Relaxed surfaces of MnSb5K6S12 (C2)

Miller indices refer to the conventional cell with roughly a = 8.7 Å, b = 8.9 Å, c = 20.4 Å, beta = 121.6°. A slab's termination, or an adsorbate's site, needn't be the most stable one. Unless it was free, the lattice is the bulk crystal's, which may come from another functional.

A (001) slab (6 K, 1 Mn, 12 S and 5 Sb atoms, net moment 4 μB), relaxed in r2SCAN+rVV10 with the first 12 atoms held:
24
Lattice="6.2775 0 0 -0.0923 6.2768 0 0 0 30.252" pbc="T T F"
S 1.993 3.164 6.422
K 5.162 3.666 6.566
Sb 1.832 0.867 6.897
S 5.657 0.539 7.347
S 2.074 0.784 9.365
K 2.268 3.874 9.477
Mn 6.126 0.135 9.56
S 5.349 4.24 9.703
S 5.893 0.484 11.853
Sb 5.486 4.333 12.281
K 2.773 0.978 12.412
S 3.086 4.145 12.569
K 6.014 1.582 15.103
S 5.489 4.734 15.136
S 2.881 1.947 15.438
Sb 3.102 4.379 15.361
S 3.305 4.247 18.102
S 0.642 1.565 18.212
Sb 3.115 1.829 18.227
K 0.152 4.714 18.187
Sb 0.461 1.533 20.782
S 2.899 1.866 20.886
S 0.171 5.512 21.218
K 3.304 5.006 21.332

A (001) slab with H added as an adsorbate (1 H, 6 K, 1 Mn, 12 S and 5 Sb atoms, net moment 5 μB), relaxed in r2SCAN+rVV10 with the first 12 atoms held:
25
Lattice="6.2775 0 0 -0.0923 6.2768 0 0 0 30.252" pbc="T T F"
K 3.31 5.024 6.415
S 0.178 5.529 6.525
S 2.907 1.885 6.86
Sb 0.47 1.551 6.957
S 0.644 1.583 9.527
Sb 3.117 1.848 9.522
S 3.298 4.267 9.649
K 0.146 4.731 9.557
S 2.889 1.965 12.314
Sb 3.093 4.404 12.389
K 6.027 1.6 12.597
S 5.479 4.755 12.609
S 3.117 4.207 15.211
K 2.728 1.034 15.335
Sb 5.535 4.449 15.486
S 5.823 0.618 15.884
K 2.347 3.778 18.125
S 5.484 4.1 18.077
Mn 5.995 0.172 18.258
S 2.172 0.639 18.801
S 5.472 0.693 20.689
K 4.962 3.808 20.998
Sb 1.554 0.764 21.083
S 1.8 3.364 21.392
H 2.069 3.274 22.705
